Relaxed point defects in BiSb3Te6 (R3m)

Each is one defect in a periodic cell, named by the atoms that it adds and removes. Nearby atoms may have rearranged, and its site needn't be the most stable one. Unless it was free, the lattice is the bulk crystal's, which may come from another functional.

One interstitial H atom (Bi7HSb21Te42, charge +1), loosely relaxed in r2SCAN+rVV10:
71
Lattice="-8.6208 -7.4659 0 2.1552 -11.1988 0 0 -2.4886 20.755" pbc="T T T"
Bi -2.139 -11.207 0.029
Bi -8.588 -7.473 0.012
Bi -4.312 -7.461 0.015
Bi 0.069 -7.442 0.098
Te -6.441 -13.668 1.802
Te -2.146 -13.682 1.774
Te 0.009 -9.953 1.798
Te -4.315 -9.948 1.778
Te -6.458 -6.206 1.777
Te -2.157 -6.205 1.785
Te -0.003 -2.482 1.775
Te -6.473 -16.197 4.719
Te -4.318 -12.467 4.712
Te -0.018 -12.465 4.718
Te -6.485 -8.73 4.705
Te -2.165 -8.73 4.72
Te -4.326 -4.996 4.716
Te -0.017 -4.998 4.706
Sb -6.505 -18.675 6.403
Sb -4.347 -14.937 6.419
Sb -6.535 -11.228 6.356
Sb -2.171 -11.214 6.406
Sb -4.34 -7.471 6.392
Sb -0.028 -7.487 6.416
Sb -2.209 -3.747 6.423
Te -4.348 -17.439 8.38
Te -6.5 -13.701 8.374
Te -2.189 -13.707 8.372
Te -4.344 -9.977 8.399
Te -0.034 -9.968 8.368
Te -2.19 -6.243 8.368
Te -0.034 -2.512 8.375
Sb -6.483 -16.205 10.337
Sb -0.036 -12.478 10.338
Sb -2.304 -8.81 10.264
Sb -6.527 -8.73 10.346
Sb -4.335 -5.019 10.326
Sb -0.027 -4.986 10.344
Sb -4.36 -12.502 10.359
Te -6.525 -18.675 12.039
Te -4.347 -14.959 12.047
Te -6.511 -11.213 12.047
Te -2.222 -11.219 12.023
Te -4.376 -7.494 12.026
Te -0.053 -7.477 12.034
Te -2.204 -3.739 12.034
H -7.509 -14.283 13.616
Te -4.276 -17.427 15.018
Te -6.426 -13.693 15.008
Te -2.102 -13.658 15.031
Te -4.249 -9.928 15.029
Te 0.033 -9.95 15.003
Te -2.14 -6.195 15.005
Te 0.049 -2.49 15.013
Sb -6.448 -16.21 16.703
Sb -2.151 -16.145 16.724
Sb 0.078 -12.44 16.684
Sb -6.436 -8.691 16.72
Sb -2.107 -8.645 16.684
Sb -0.013 -4.968 16.717
Sb -4.096 -12.303 16.8
Te -2.133 -11.177 18.647
Te -6.456 -18.647 18.676
Te -4.292 -14.911 18.686
Te 0.017 -14.916 18.67
Te -6.45 -11.187 18.692
Te -4.294 -7.452 18.679
Te 0.017 -7.464 18.677
Bi -4.266 -17.409 20.743
Bi -2.126 -6.228 20.744
Bi -6.445 -13.676 20.751

One interstitial H atom (Bi7HSb21Te42, charge -1), loosely relaxed in r2SCAN+rVV10:
71
Lattice="-8.6208 -7.4659 0 2.1552 -11.1988 0 0 -2.4886 20.755" pbc="T T T"
Bi -4.337 -14.83 0.012
Bi -2.428 -11.275 0.122
Bi -6.209 -11.288 0.211
H -4.393 -12.131 0.266
Te -6.545 -6.148 1.649
Te -0.054 -9.996 1.678
Te -2.179 -6.173 1.691
Te 0 -2.451 1.703
Te -2.092 -13.749 1.785
Te -6.589 -13.752 1.865
Te -4.317 -9.681 1.944
Te -6.461 -16.173 4.713
Te -4.305 -12.402 4.686
Te 0.006 -12.408 4.713
Te -6.484 -8.651 4.716
Te -2.116 -8.661 4.722
Te -4.301 -4.958 4.707
Te -0.008 -4.933 4.71
Sb -6.493 -18.626 6.42
Sb -4.328 -14.887 6.398
Sb -6.471 -11.15 6.391
Sb -2.16 -11.154 6.397
Sb -4.323 -7.418 6.407
Sb 0.004 -7.421 6.406
Sb -2.171 -3.693 6.404
Te -4.319 -17.377 8.366
Te -6.464 -13.649 8.364
Te -2.173 -13.65 8.373
Te -4.323 -9.919 8.375
Te -0.013 -9.917 8.376
Te -2.158 -6.185 8.367
Te -0.011 -2.457 8.387
Sb -6.479 -16.153 10.344
Sb -2.163 -16.154 10.335
Sb -4.317 -12.421 10.333
Sb -0.015 -12.425 10.346
Sb -6.47 -8.683 10.344
Sb -2.16 -8.683 10.337
Sb -0.001 -4.946 10.337
Te -6.506 -18.631 12.035
Te -4.333 -14.897 12.035
Te -2.2 -11.154 12.03
Te -6.49 -11.15 12.038
Te -4.321 -7.42 12.035
Te -0.013 -7.433 12.028
Te -2.167 -3.705 12.034
Te -4.313 -17.46 14.898
Te -2.115 -13.66 14.888
Te -6.463 -13.636 14.932
Te -0.063 -9.973 14.938
Te -2.041 -6.261 14.935
Te -4.293 -9.871 14.967
Te 0.011 -2.484 14.996
Sb -2.199 -16.146 16.53
Sb -6.42 -16.152 16.553
Sb -4.301 -12.438 16.574
Sb 0.005 -12.402 16.639
Sb -6.447 -8.742 16.702
Sb -2.113 -8.69 16.694
Sb -0.051 -4.972 16.694
Te -4.276 -14.968 18.269
Te -6.471 -18.605 18.611
Te -0.088 -14.904 18.604
Te -6.437 -11.225 18.621
Te -4.343 -7.391 18.641
Te -2.186 -11.211 18.654
Te 0.09 -7.445 18.653
Bi 2.11 -13.705 20.621
Bi -0.053 -9.996 20.693
Bi -4.334 -9.874 20.658
Bi -2.072 -6.199 20.65

One Te vacancy (Bi7Sb21Te41), relaxed in r2SCAN+rVV10:
69
Lattice="8.6208 7.4659 0 -10.776 3.7329 0 -15.0865 1.2443 20.755" pbc="T T T"
Bi -10.774 3.73 0.008
Bi -2.168 3.725 0.008
Bi 4.309 7.463 0.007
Te -2.157 1.245 1.769
Te 4.306 4.948 1.768
Te -8.6 4.986 1.758
Te -4.339 4.989 1.758
Te -0.006 4.982 1.751
Te -2.162 8.708 1.754
Te 2.147 8.707 1.751
Te -4.329 2.524 4.709
Te -8.595 2.552 4.71
Te -10.763 6.214 4.701
Te -2.188 6.202 4.694
Te 2.137 6.243 4.74
Te -4.328 9.879 4.74
Sb -2.143 3.689 6.286
Sb -6.212 4.107 6.311
Sb -4.483 7.098 6.257
Sb 0.016 7.605 6.35
Sb -10.788 3.655 6.367
Sb -6.413 11.143 6.416
Sb -8.773 7.579 6.502
Te -4.248 4.966 8.327
Te -10.742 8.697 8.274
Te -6.463 1.283 8.352
Te -12.925 4.974 8.37
Te -8.599 4.972 8.403
Te -6.454 8.701 8.357
Te -2.179 8.689 8.365
Sb -8.68 2.467 10.21
Sb -8.569 10.022 10.192
Sb -12.908 2.53 10.271
Sb -10.705 6.184 10.338
Sb -15.089 6.211 10.386
Sb -6.511 6.177 10.391
Sb -2.172 6.271 10.546
Te -10.783 3.717 11.995
Te -6.463 3.712 12.025
Te -15.099 3.763 11.995
Te -8.593 7.447 12.01
Te -10.759 11.197 12.01
Te -12.907 7.451 12.062
Te -4.308 7.506 12.076
Te -10.778 1.241 15.013
Te -17.247 4.975 15.016
Te -12.934 4.97 15.016
Te -8.629 4.961 15.005
Te -15.087 8.709 15.011
Te -10.778 8.702 15.008
Te -6.473 8.712 15.008
Sb -12.936 2.487 16.695
Sb -19.405 6.221 16.688
Sb -15.089 6.222 16.699
Sb -10.776 6.215 16.685
Sb -6.465 6.212 16.694
Sb -12.938 9.946 16.69
Sb -8.626 9.952 16.695
Te -19.399 3.717 18.673
Te -15.099 3.735 18.661
Te -10.785 3.728 18.66
Te -17.245 7.461 18.657
Te -12.928 7.465 18.663
Te -8.616 7.468 18.662
Te -15.1 11.195 18.655
Bi -21.551 4.979 20.739
Bi -12.932 4.976 20.747
Bi -19.401 8.713 20.748
Bi -15.095 8.705 20.737
